Relaxed structures from a DFT study of F on S's site in free-standing monolayer 1T-HfS2

They can include metastable forms and reference structures, such as a clean host or a free molecule. Learned potentials proposed many of the starting structures, and made any amorphous part.

A slab (FHf36S71, charge +2, net moment 1 μB), relaxed in r2SCAN+rVV10:
108
Lattice="21.7999 0 0 -10.8999 18.8793 0 0 0 19" pbc="T T F"
S 1.847 1.033 7.953
S 19.95 1.032 7.953
S 0 4.231 7.956
S 3.668 4.218 8.031
S 18.131 4.217 8.034
S 10.899 16.743 8.031
S 5.479 1.062 8.089
S 9.09 1.056 8.144
S 12.709 1.057 8.146
S 16.32 1.063 8.091
S 7.272 4.203 8.139
S 14.528 4.203 8.142
S 5.457 7.345 8.14
S 16.342 7.344 8.142
S -1.842 7.361 8.092
S 1.84 7.362 8.091
S -3.643 10.492 8.146
S -0.001 10.497 8.132
S 3.642 10.492 8.145
S -5.452 13.626 8.145
S -1.818 13.635 8.149
S 1.817 13.636 8.149
S 5.452 13.627 8.145
S 9.086 13.629 8.14
S 12.713 13.629 8.139
S -7.263 16.752 8.089
S -3.627 16.778 8.131
S 0 16.783 8.149
S 3.626 16.779 8.132
S 7.261 16.752 8.09
S 10.9 4.203 8.158
S 9.087 7.345 8.167
S 12.714 7.345 8.168
S 7.272 10.487 8.158
S 10.9 10.486 8.168
S 14.528 10.486 8.159
Hf 1.869 3.18 9.308
Hf 19.931 3.177 9.313
Hf 10.899 18.823 9.31
Hf 3.63 0.003 9.457
Hf 18.167 0.003 9.458
Hf 0.001 6.294 9.46
Hf 10.899 0 9.586
Hf 5.467 3.138 9.554
Hf 9.087 3.147 9.587
Hf 12.711 3.147 9.589
Hf 16.331 3.139 9.556
Hf -3.635 6.313 9.557
Hf 3.636 6.315 9.555
Hf 7.267 6.293 9.592
Hf 10.9 6.296 9.609
Hf 14.533 6.294 9.596
Hf -5.453 9.445 9.589
Hf -1.813 9.444 9.562
Hf 1.812 9.445 9.56
Hf 5.452 9.445 9.589
Hf 9.084 9.44 9.609
Hf 12.715 9.44 9.61
Hf -7.265 12.584 9.589
Hf -3.633 12.589 9.587
Hf 0 12.589 9.585
Hf 3.632 12.588 9.587
Hf 7.264 12.584 9.588
Hf 10.899 12.587 9.592
Hf -9.069 15.723 9.552
Hf -5.445 15.737 9.56
Hf -1.815 15.732 9.584
Hf 1.815 15.733 9.585
Hf 5.444 15.736 9.561
Hf 9.067 15.724 9.553
Hf -3.633 18.873 9.561
Hf 3.632 18.874 9.563
F -0.003 2.095 10.17
S 3.526 2.115 10.883
S 18.274 2.114 10.885
S -1.777 5.143 10.885
S 1.777 5.143 10.884
S -9.152 17.918 10.882
S 9.151 17.916 10.883
S 7.238 2.096 11.005
S 10.899 2.099 11.027
S 14.561 2.096 11.007
S 5.419 5.228 10.993
S 9.073 5.239 11.033
S 12.724 5.239 11.034
S 16.38 5.227 10.996
S 0 8.34 10.965
S -3.617 8.368 11.008
S 3.617 8.368 11.006
S 7.256 8.387 11.033
S 10.899 8.392 11.047
S 14.543 8.388 11.035
S -5.451 11.539 11.028
S -1.816 11.525 11.016
S 1.815 11.525 11.015
S 5.45 11.538 11.027
S 9.082 11.55 11.033
S 12.717 11.55 11.033
S -7.28 14.712 11.005
S -3.645 14.693 11.015
S -0.001 14.685 11.023
S 3.644 14.693 11.015
S 7.279 14.711 11.005
S 10.9 14.721 10.993
S -1.83 17.837 11.015
S 1.828 17.837 11.016
S -5.495 17.857 10.963
S 5.494 17.857 10.964

A slab (FHf36S71, charge +1), relaxed in r2SCAN+rVV10:
108
Lattice="21.7999 0 0 -10.8999 18.8793 0 0 0 19" pbc="T T F"
S 1.847 1.032 7.945
S 19.952 1.032 7.946
S 0 4.231 7.948
S 3.67 4.217 8.026
S 18.131 4.216 8.031
S 10.9 16.738 8.023
S 5.479 1.064 8.082
S 9.09 1.06 8.139
S 12.711 1.06 8.141
S 16.322 1.065 8.086
S 7.272 4.205 8.141
S 14.529 4.205 8.145
S 5.46 7.341 8.143
S 16.34 7.341 8.146
S -1.844 7.358 8.088
S 1.843 7.358 8.086
S -3.645 10.487 8.141
S 0 10.493 8.123
S 3.645 10.488 8.141
S -5.455 13.623 8.139
S -1.818 13.633 8.138
S 1.819 13.633 8.138
S 5.456 13.624 8.14
S 9.089 13.626 8.141
S 12.711 13.626 8.141
S -7.265 16.749 8.082
S -3.627 16.778 8.12
S 0.001 16.784 8.138
S 3.629 16.779 8.122
S 7.265 16.75 8.084
S 10.901 4.206 8.162
S 9.088 7.344 8.177
S 12.713 7.344 8.178
S 7.275 10.483 8.162
S 10.9 10.483 8.177
S 14.525 10.482 8.162
Hf 1.871 3.178 9.302
Hf 19.931 3.177 9.307
Hf 10.9 18.816 9.297
Hf 3.634 0 9.447
Hf 18.167 0.001 9.449
Hf 0 6.292 9.451
Hf -5.442 15.734 9.549
Hf -3.631 18.871 9.55
Hf 5.47 3.137 9.551
Hf 9.089 3.147 9.586
Hf 12.711 3.147 9.589
Hf 16.33 3.138 9.556
Hf -3.635 6.314 9.557
Hf 3.635 6.314 9.554
Hf 7.268 6.294 9.6
Hf 10.9 6.296 9.618
Hf 14.532 6.294 9.602
Hf -5.452 9.445 9.59
Hf -1.811 9.444 9.554
Hf 1.811 9.444 9.553
Hf 5.453 9.444 9.588
Hf 9.085 9.439 9.618
Hf 12.715 9.439 9.618
Hf -7.264 12.582 9.586
Hf -3.631 12.587 9.576
Hf 0.001 12.588 9.573
Hf 3.632 12.587 9.576
Hf 7.264 12.582 9.587
Hf 10.9 12.586 9.599
Hf -9.065 15.72 9.55
Hf -1.813 15.731 9.571
Hf 1.815 15.731 9.572
Hf 5.444 15.735 9.551
Hf 9.066 15.721 9.551
Hf 0.001 18.877 9.575
Hf 3.632 18.872 9.552
F -0.002 2.101 10.162
S 3.523 2.111 10.875
S 18.279 2.111 10.879
S -1.772 5.139 10.88
S 1.775 5.139 10.878
S -9.152 17.92 10.873
S 9.154 17.919 10.875
S 7.236 2.092 11
S 10.899 2.093 11.023
S 14.564 2.092 11.003
S 5.415 5.223 10.992
S 9.073 5.234 11.037
S 12.726 5.234 11.038
S 16.384 5.224 10.996
S 0 8.338 10.956
S -3.612 8.367 11.004
S 3.613 8.366 11.002
S 7.253 8.387 11.037
S 14.547 8.387 11.039
S -5.447 11.54 11.023
S -1.814 11.525 11.004
S 1.815 11.525 11.004
S 5.447 11.539 11.023
S 9.08 11.552 11.037
S 12.72 11.552 11.037
S -7.277 14.714 10.999
S -3.643 14.693 11.002
S 0 14.684 11.009
S 3.644 14.693 11.003
S 7.278 14.714 11.001
S 10.901 14.725 10.991
S -1.829 17.834 11.003
S 1.829 17.834 11.004
S -5.494 17.856 10.952
S 5.495 17.856 10.954
S 10.9 8.391 11.055

A slab (FHf36S71, net moment 1 μB), relaxed in r2SCAN+rVV10:
108
Lattice="21.7999 0 0 -10.8999 18.8793 0 0 0 19" pbc="T T F"
S 19.955 1.033 7.948
S 1.848 1.033 7.953
S 0.002 4.229 7.955
S 3.668 4.216 8.029
S 18.131 4.217 8.029
S 10.9 16.744 8.029
S 5.477 1.064 8.081
S 9.09 1.059 8.141
S 12.711 1.059 8.135
S 16.322 1.064 8.087
S 7.272 4.204 8.139
S 14.531 4.205 8.14
S 5.459 7.343 8.142
S 16.342 7.342 8.137
S -1.841 7.361 8.09
S 1.843 7.359 8.082
S -3.643 10.49 8.141
S 0 10.496 8.125
S 3.645 10.49 8.14
S -5.454 13.626 8.143
S -1.818 13.635 8.136
S 1.818 13.635 8.142
S 5.456 13.626 8.135
S 9.089 13.629 8.141
S 12.713 13.629 8.135
S -7.262 16.753 8.087
S -3.628 16.78 8.124
S 0.001 16.784 8.14
S 3.628 16.779 8.123
S 7.266 16.752 8.085
S 10.9 4.205 8.157
S 9.088 7.345 8.166
S 12.714 7.346 8.173
S 7.274 10.485 8.157
S 10.902 10.486 8.171
S 14.526 10.485 8.159
Hf 1.872 3.176 9.312
Hf 19.927 3.179 9.308
Hf 10.903 18.821 9.314
Hf 3.636 0.001 9.458
Hf 18.166 0 9.454
Hf 0.002 6.294 9.458
Hf 5.471 3.138 9.554
Hf 9.089 3.146 9.587
Hf 12.71 3.147 9.587
Hf 16.328 3.138 9.555
Hf -3.636 6.316 9.557
Hf 3.637 6.313 9.556
Hf 7.268 6.293 9.596
Hf 10.9 6.295 9.613
Hf 14.532 6.294 9.598
Hf -5.453 9.445 9.587
Hf -1.811 9.444 9.555
Hf 1.812 9.443 9.555
Hf 5.454 9.444 9.587
Hf 9.085 9.438 9.613
Hf 12.715 9.439 9.614
Hf -7.263 12.582 9.589
Hf -3.631 12.588 9.581
Hf 0 12.589 9.577
Hf 3.632 12.587 9.579
Hf 7.265 12.582 9.587
Hf 10.9 12.585 9.597
Hf -9.067 15.72 9.551
Hf -5.443 15.735 9.555
Hf -1.814 15.731 9.576
Hf 1.815 15.731 9.576
Hf 5.444 15.734 9.555
Hf 9.068 15.722 9.552
Hf -3.631 18.873 9.555
Hf 0 18.877 9.578
Hf 3.631 18.872 9.554
F 0.003 2.093 10.174
S 3.525 2.112 10.886
S 18.276 2.111 10.883
S -1.774 5.139 10.888
S 1.777 5.141 10.884
S -9.151 17.918 10.889
S 9.15 17.916 10.882
S 7.238 2.092 11.005
S 10.9 2.093 11.025
S 14.564 2.091 11.006
S 5.418 5.224 11.001
S 9.074 5.234 11.034
S 12.726 5.234 11.042
S 16.383 5.223 10.994
S 0 8.339 10.962
S -3.613 8.366 11.007
S 3.617 8.366 11.005
S 7.255 8.386 11.036
S 14.546 8.386 11.037
S -5.447 11.538 11.031
S -1.814 11.523 11.008
S 1.815 11.523 11.014
S 5.448 11.537 11.023
S 9.081 11.549 11.041
S 12.72 11.549 11.035
S -7.278 14.712 11.005
S -3.643 14.691 11.01
S 0.001 14.683 11.016
S 3.643 14.691 11.009
S 7.28 14.711 11.005
S 10.9 14.721 10.994
S -1.828 17.834 11.014
S 1.829 17.833 11.007
S -5.492 17.853 10.96
S 5.495 17.855 10.963
S 10.9 8.39 11.053

A slab (FHf36S71, charge +1), relaxed in HSE06:
108
Lattice="21.8967 0 0 -10.9484 18.9631 0 0 0 19" pbc="T T F"
S 1.857 1.035 7.953
S 20.04 1.035 7.952
S 0.001 4.25 7.952
S 3.687 4.236 8.029
S 18.21 4.236 8.028
S 10.949 16.815 8.032
S 5.502 1.068 8.092
S 9.129 1.063 8.145
S 12.767 1.064 8.144
S 16.394 1.068 8.089
S 7.303 4.223 8.146
S 14.593 4.223 8.144
S -1.851 7.391 8.09
S 1.852 7.391 8.09
S 5.484 7.374 8.145
S 16.413 7.374 8.145
S -3.661 10.536 8.145
S 0 10.541 8.127
S 3.661 10.535 8.144
S -5.48 13.686 8.146
S -1.827 13.695 8.145
S 1.826 13.695 8.144
S 5.48 13.686 8.144
S 9.129 13.688 8.145
S 12.768 13.689 8.146
S -7.297 16.826 8.092
S 7.298 16.825 8.09
S -3.644 16.853 8.129
S 0 16.858 8.145
S 3.644 16.853 8.127
S 10.948 4.224 8.164
S 9.128 7.377 8.177
S 12.769 7.377 8.177
S 7.307 10.531 8.164
S 10.948 10.531 8.178
S 14.59 10.531 8.164
Hf 1.882 3.194 9.3
Hf 20.014 3.194 9.3
Hf 10.949 18.901 9.304
Hf 3.651 0 9.455
Hf 18.246 0.001 9.452
Hf 0.001 6.323 9.452
Hf 10.949 -0.002 9.577
Hf 5.495 3.151 9.554
Hf 9.129 3.161 9.586
Hf 12.766 3.161 9.586
Hf 16.4 3.153 9.551
Hf -3.653 6.344 9.552
Hf 3.654 6.344 9.554
Hf 7.301 6.322 9.598
Hf 10.948 6.324 9.615
Hf 14.596 6.323 9.598
Hf -5.477 9.487 9.586
Hf -1.82 9.487 9.553
Hf 1.82 9.487 9.553
Hf 5.478 9.487 9.587
Hf 9.126 9.481 9.615
Hf 12.771 9.481 9.615
Hf -7.296 12.638 9.588
Hf -3.648 12.643 9.578
Hf 0 12.645 9.575
Hf 3.648 12.643 9.577
Hf 7.297 12.638 9.586
Hf 10.948 12.642 9.599
Hf -9.106 15.79 9.554
Hf -5.467 15.805 9.555
Hf -1.822 15.801 9.576
Hf 1.822 15.801 9.575
Hf 5.467 15.805 9.553
Hf 9.106 15.791 9.553
Hf -3.647 18.956 9.556
Hf 3.647 18.956 9.553
F -0.001 2.104 10.157
S 3.539 2.125 10.875
S 18.357 2.124 10.873
S -1.784 5.164 10.872
S 1.784 5.163 10.873
S -9.193 17.998 10.876
S 9.192 17.998 10.874
S 7.269 2.103 10.999
S 10.949 2.105 11.019
S 14.628 2.103 10.998
S 5.441 5.248 10.989
S 16.457 5.248 10.988
S 9.114 5.259 11.032
S 12.783 5.259 11.031
S -3.63 8.404 10.998
S 0 8.377 10.952
S 3.63 8.405 10.999
S 7.286 8.425 11.032
S 10.948 8.428 11.048
S 14.611 8.424 11.031
S -5.472 11.59 11.019
S -1.822 11.576 11.002
S 1.823 11.576 11.002
S 5.472 11.59 11.019
S 9.12 11.602 11.032
S 12.776 11.602 11.032
S 0 14.749 11.009
S -7.31 14.778 11
S -3.659 14.757 11.003
S 3.66 14.757 11.002
S 7.31 14.778 10.998
S 10.948 14.789 10.99
S -5.518 17.936 10.955
S -1.836 17.914 11.003
S 1.837 17.914 11.002
S 5.518 17.936 10.952

A slab (FHf36S71, net moment 1 μB), relaxed in HSE06:
108
Lattice="21.8967 0 0 -10.9484 18.9631 0 0 0 19" pbc="T T F"
S 1.857 1.036 7.953
S 20.041 1.035 7.951
S 3.685 4.235 8.017
S 18.215 4.234 8.016
S 0.001 4.252 7.951
S 10.949 16.813 8.016
S 5.502 1.065 8.086
S 9.13 1.061 8.14
S 12.767 1.061 8.14
S 16.395 1.064 8.084
S 7.304 4.223 8.136
S 10.948 4.222 8.144
S 14.593 4.222 8.135
S -1.847 7.394 8.085
S 1.849 7.394 8.086
S 5.485 7.375 8.137
S 16.413 7.375 8.135
S -3.659 10.537 8.14
S 0.001 10.542 8.12
S 3.66 10.537 8.142
S 7.306 10.531 8.146
S 14.591 10.531 8.144
S -5.477 13.686 8.14
S -1.826 13.695 8.144
S 1.827 13.695 8.144
S 5.478 13.686 8.142
S 9.129 13.686 8.137
S 12.768 13.687 8.137
S -7.294 16.826 8.086
S 7.295 16.826 8.086
S -3.643 16.853 8.119
S 0 16.858 8.143
S 3.644 16.852 8.12
S 9.126 7.376 8.166
S 12.771 7.376 8.165
S 10.948 10.532 8.166
Hf 1.884 3.196 9.303
Hf 20.015 3.194 9.303
Hf 10.948 18.891 9.299
Hf 3.651 -0.001 9.454
Hf 18.246 -0.001 9.453
Hf 5.498 3.153 9.546
Hf 16.4 3.152 9.544
Hf -3.654 6.345 9.544
Hf 0 6.323 9.453
Hf 3.654 6.346 9.546
Hf -9.104 15.786 9.547
Hf 9.105 15.785 9.546
Hf 10.949 0 9.574
Hf 9.131 3.163 9.58
Hf 12.766 3.163 9.579
Hf 7.301 6.322 9.59
Hf 10.949 6.325 9.603
Hf 14.596 6.322 9.587
Hf -1.821 9.487 9.552
Hf 1.822 9.487 9.553
Hf 5.48 9.487 9.582
Hf 9.127 9.48 9.604
Hf 12.77 9.479 9.603
Hf 16.417 9.487 9.58
Hf -3.649 12.643 9.575
Hf 0 12.645 9.575
Hf 3.649 12.643 9.576
Hf 7.298 12.634 9.582
Hf 10.949 12.639 9.59
Hf 14.6 12.634 9.58
Hf -5.468 15.803 9.552
Hf -1.822 15.802 9.574
Hf 1.823 15.802 9.575
Hf 5.468 15.803 9.552
Hf -3.647 18.958 9.551
Hf 3.647 18.958 9.551
F -0.002 2.112 10.163
S 3.541 2.124 10.873
S 18.355 2.123 10.872
S -1.785 5.167 10.872
S 1.785 5.167 10.872
S -9.193 17.995 10.871
S 9.192 17.995 10.871
S 7.268 2.105 11.003
S 10.949 2.105 11.014
S 14.629 2.105 11.002
S 5.443 5.25 10.982
S 16.454 5.25 10.98
S 9.114 5.26 11.024
S 12.783 5.26 11.022
S -3.632 8.402 11.002
S 0 8.377 10.953
S 3.632 8.403 11.004
S 7.288 8.423 11.025
S 10.949 8.428 11.049
S 14.61 8.423 11.023
S -5.472 11.59 11.014
S -1.824 11.576 11.002
S 1.824 11.576 11.003
S 5.472 11.59 11.016
S 9.123 11.601 11.025
S 12.775 11.601 11.024
S 0 14.75 11.017
S -7.312 14.777 11.004
S -3.66 14.757 11.002
S 3.66 14.757 11.003
S 7.312 14.777 11.004
S 10.949 14.785 10.983
S -5.519 17.936 10.953
S -1.836 17.916 11.001
S 1.836 17.916 11.001
S 5.519 17.936 10.952

A slab (FHf36S71, charge -1), relaxed in r2SCAN+rVV10:
108
Lattice="21.7999 0 0 -10.8999 18.8793 0 0 0 19" pbc="T T F"
S 1.843 1.033 7.955
S 19.954 1.032 7.954
S -0.001 4.23 7.953
S 3.662 4.213 8.015
S 18.138 4.211 8.017
S 10.899 16.742 8.012
S 5.474 1.059 8.079
S 9.088 1.055 8.131
S 12.71 1.055 8.131
S 16.324 1.058 8.082
S 7.269 4.202 8.128
S 10.9 4.201 8.133
S 14.53 4.202 8.129
S 5.457 7.341 8.129
S 16.342 7.34 8.128
S -1.839 7.359 8.082
S 1.838 7.359 8.08
S -3.643 10.489 8.132
S -0.001 10.494 8.111
S 3.641 10.49 8.132
S 7.271 10.485 8.133
S 14.527 10.484 8.133
S -5.453 13.626 8.131
S -1.819 13.633 8.132
S 1.818 13.634 8.134
S 5.452 13.626 8.131
S 9.087 13.628 8.128
S 12.711 13.628 8.127
S -7.264 16.754 8.079
S -3.629 16.778 8.109
S 0 16.783 8.133
S 3.628 16.778 8.11
S 7.262 16.753 8.08
S 9.084 7.342 8.153
S 12.715 7.342 8.155
S 10.899 10.486 8.153
Hf 1.871 3.179 9.315
Hf 19.931 3.177 9.319
Hf 10.899 18.808 9.308
Hf 3.632 0 9.458
Hf 18.166 -0.001 9.458
Hf 5.47 3.138 9.545
Hf 16.329 3.138 9.546
Hf -3.638 6.314 9.546
Hf -0.001 6.293 9.458
Hf 3.636 6.316 9.546
Hf -9.065 15.716 9.546
Hf -5.446 15.734 9.548
Hf 9.063 15.716 9.546
Hf -3.633 18.874 9.549
Hf 10.899 -0.002 9.571
Hf 9.089 3.148 9.576
Hf 12.71 3.147 9.577
Hf 7.267 6.293 9.584
Hf 10.899 6.296 9.596
Hf 14.531 6.293 9.585
Hf -1.814 9.443 9.551
Hf 1.812 9.443 9.551
Hf 5.454 9.444 9.577
Hf 9.085 9.437 9.596
Hf 12.713 9.437 9.596
Hf 16.345 9.444 9.577
Hf -3.633 12.586 9.571
Hf -0.001 12.588 9.571
Hf 3.631 12.586 9.571
Hf 7.264 12.579 9.576
Hf 10.899 12.584 9.584
Hf 14.534 12.579 9.575
Hf -1.816 15.731 9.57
Hf 1.814 15.731 9.571
Hf 5.443 15.733 9.55
Hf 3.631 18.874 9.551
F -0.005 2.106 10.185
S 3.525 2.112 10.884
S 18.272 2.111 10.886
S -1.776 5.146 10.887
S 1.776 5.146 10.884
S -9.152 17.914 10.883
S 9.149 17.914 10.882
S 7.236 2.095 11.008
S 10.899 2.095 11.017
S 14.562 2.095 11.009
S 5.42 5.227 10.988
S 9.073 5.237 11.024
S 12.725 5.237 11.025
S 16.378 5.227 10.987
S -0.001 8.341 10.959
S -3.618 8.366 11.009
S 3.616 8.366 11.009
S 7.255 8.386 11.024
S 10.899 8.39 11.047
S 14.542 8.386 11.025
S -5.449 11.539 11.017
S -1.817 11.526 11.005
S 1.815 11.525 11.006
S 5.447 11.538 11.016
S 9.081 11.548 11.025
S 12.717 11.548 11.023
S -7.28 14.71 11.008
S -3.645 14.691 11.004
S -0.001 14.684 11.019
S 3.642 14.69 11.005
S 7.278 14.71 11.009
S 10.899 14.716 10.987
S -1.829 17.835 11.004
S 1.826 17.835 11.004
S -5.494 17.854 10.958
S 5.492 17.854 10.96

A slab (FHf36S71, charge -2, net moment 1 μB), relaxed in r2SCAN+rVV10:
108
Lattice="21.7999 0 0 -10.8999 18.8793 0 0 0 19" pbc="T T F"
S 19.957 1.029 7.943
S 0.004 4.226 7.945
S 1.849 1.03 7.957
S 3.667 4.211 8.03
S 18.134 4.213 8.006
S 10.902 16.744 8.029
S 5.476 1.058 8.095
S 9.085 1.055 8.144
S 12.706 1.054 8.131
S 16.322 1.056 8.069
S 7.268 4.202 8.14
S 10.894 4.203 8.147
S 14.525 4.203 8.117
S 5.458 7.342 8.137
S 16.339 7.344 8.118
S -1.838 7.362 8.069
S 1.843 7.36 8.078
S -3.644 10.495 8.132
S 0.002 10.498 8.119
S 3.645 10.49 8.138
S 14.524 10.489 8.149
S -5.456 13.63 8.146
S -1.819 13.637 8.143
S 1.818 13.634 8.14
S 5.454 13.624 8.139
S 9.087 13.626 8.14
S 12.712 13.629 8.142
S 7.264 16.749 8.08
S -7.263 16.754 8.096
S -3.63 16.779 8.136
S -0.004 16.782 8.143
S 3.626 16.774 8.12
S 9.082 7.345 8.165
S 12.708 7.346 8.155
S 7.272 10.485 8.156
S 10.897 10.487 8.166
Hf 1.871 3.176 9.32
Hf 19.926 3.177 9.304
Hf 10.899 18.817 9.318
Hf 3.633 0 9.478
Hf 18.165 -0.001 9.454
Hf 16.327 3.138 9.535
Hf -3.638 6.315 9.536
Hf -0.001 6.293 9.453
Hf -1.814 9.443 9.548
Hf 3.631 18.874 9.549
Hf 5.47 3.138 9.563
Hf 9.089 3.147 9.593
Hf 12.709 3.147 9.577
Hf 3.635 6.314 9.555
Hf 7.266 6.293 9.6
Hf 10.898 6.296 9.607
Hf 14.531 6.294 9.581
Hf 1.812 9.442 9.556
Hf 5.453 9.444 9.593
Hf 9.084 9.439 9.615
Hf 12.713 9.438 9.608
Hf 16.345 9.444 9.578
Hf -7.265 12.581 9.596
Hf -3.633 12.588 9.586
Hf -0.001 12.588 9.583
Hf 3.631 12.587 9.585
Hf 7.263 12.581 9.595
Hf 10.899 12.586 9.603
Hf -9.069 15.719 9.563
Hf -5.447 15.735 9.572
Hf -1.816 15.731 9.591
Hf 1.815 15.732 9.583
Hf 5.446 15.734 9.558
Hf 9.066 15.719 9.556
Hf -3.634 18.874 9.572
Hf -0.002 18.877 9.585
F -0.003 2.098 10.182
S 3.521 2.115 10.904
S 18.272 2.115 10.88
S -1.78 5.142 10.879
S 1.77 5.143 10.892
S -9.157 17.918 10.902
S 9.147 17.921 10.892
S 7.237 2.097 11.024
S 10.904 2.097 11.033
S 14.565 2.097 11.001
S 5.416 5.228 11.009
S 9.076 5.238 11.044
S 12.728 5.236 11.032
S 16.381 5.225 10.983
S -0.004 8.339 10.964
S -3.617 8.362 11.001
S 3.613 8.366 11.016
S 7.254 8.387 11.047
S 14.545 8.383 11.032
S -5.448 11.533 11.034
S -1.815 11.52 11.018
S 1.813 11.522 11.021
S 5.446 11.538 11.039
S 9.08 11.548 11.049
S 12.718 11.545 11.046
S -7.282 14.709 11.025
S -3.644 14.689 11.029
S 0.002 14.682 11.03
S 3.644 14.693 11.021
S 7.278 14.713 11.018
S 10.896 14.72 11.011
S -1.827 17.835 11.03
S 1.831 17.837 11.019
S -5.494 17.855 10.987
S 5.492 17.858 10.965
S 10.901 8.389 11.057

A slab (FHf36S71, charge +1), relaxed in rev-vdW-DF2:
108
Lattice="21.7761 0 0 -10.888 18.8586 0 0 0 19" pbc="T T F"
S 1.846 1.03 7.93
S 19.929 1.03 7.931
S 0 4.228 7.931
S 3.672 4.216 8.009
S 18.105 4.215 8.014
S 10.888 16.714 8.011
S 5.475 1.065 8.067
S 9.08 1.06 8.123
S 12.696 1.06 8.125
S 16.302 1.066 8.071
S 7.264 4.202 8.128
S 10.889 4.203 8.147
S 14.513 4.202 8.131
S 5.456 7.333 8.128
S 16.32 7.333 8.131
S -1.846 7.352 8.069
S 1.844 7.352 8.068
S -3.644 10.477 8.124
S 0 10.483 8.104
S 3.643 10.477 8.124
S 7.269 10.472 8.148
S 14.507 10.471 8.148
S -5.451 13.608 8.124
S -1.816 13.619 8.121
S 1.817 13.62 8.121
S 5.452 13.609 8.125
S 9.08 13.61 8.13
S 12.696 13.61 8.129
S -7.258 16.728 8.067
S 7.258 16.729 8.069
S -3.624 16.76 8.104
S 0 16.766 8.122
S 3.624 16.761 8.106
S 9.078 7.337 8.165
S 12.698 7.337 8.166
S 10.888 10.472 8.166
Hf 1.876 3.179 9.296
Hf 19.902 3.178 9.3
Hf 10.888 18.787 9.295
Hf 3.629 0 9.44
Hf 18.148 0.001 9.442
Hf 0 6.286 9.441
Hf -1.809 9.435 9.547
Hf 1.808 9.435 9.547
Hf -5.436 15.718 9.546
Hf 5.437 15.719 9.548
Hf -3.627 18.851 9.546
Hf 3.628 18.851 9.549
Hf 10.888 -0.002 9.571
Hf 5.467 3.133 9.552
Hf 9.08 3.144 9.584
Hf 12.696 3.144 9.586
Hf 16.309 3.135 9.557
Hf -3.633 6.311 9.556
Hf 3.633 6.311 9.553
Hf 7.26 6.287 9.601
Hf 10.888 6.29 9.619
Hf 14.515 6.288 9.603
Hf -5.448 9.435 9.586
Hf 5.447 9.435 9.585
Hf 9.076 9.428 9.62
Hf 12.7 9.428 9.62
Hf -7.256 12.566 9.585
Hf -3.627 12.574 9.571
Hf 0 12.575 9.568
Hf 3.628 12.574 9.571
Hf 7.256 12.567 9.586
Hf 10.888 12.571 9.603
Hf -9.053 15.7 9.554
Hf -1.812 15.714 9.568
Hf 1.813 15.715 9.569
Hf 9.054 15.701 9.555
F -0.002 2.098 10.177
S 3.52 2.11 10.884
S 18.257 2.11 10.888
S -1.771 5.137 10.887
S 1.773 5.136 10.885
S -9.14 17.899 10.884
S 9.142 17.899 10.886
S 7.229 2.088 11.011
S 10.887 2.091 11.033
S 14.546 2.088 11.015
S 5.409 5.218 11.004
S 9.063 5.227 11.049
S 16.366 5.219 11.008
S 0 8.33 10.961
S -3.608 8.36 11.014
S 3.608 8.359 11.012
S 7.243 8.379 11.05
S -5.44 11.528 11.033
S -1.812 11.513 11.011
S 1.812 11.512 11.011
S 5.44 11.527 11.033
S -7.267 14.698 11.012
S -3.639 14.677 11.011
S 0 14.668 11.018
S 3.639 14.676 11.012
S 7.268 14.698 11.014
S 10.889 14.708 11.006
S -5.489 17.837 10.96
S -1.827 17.815 11.011
S 1.826 17.815 11.012
S 5.49 17.837 10.963
S 12.712 5.228 11.051
S 10.888 8.382 11.07
S 14.532 8.379 11.051
S 9.068 11.539 11.051
S 12.708 11.539 11.051
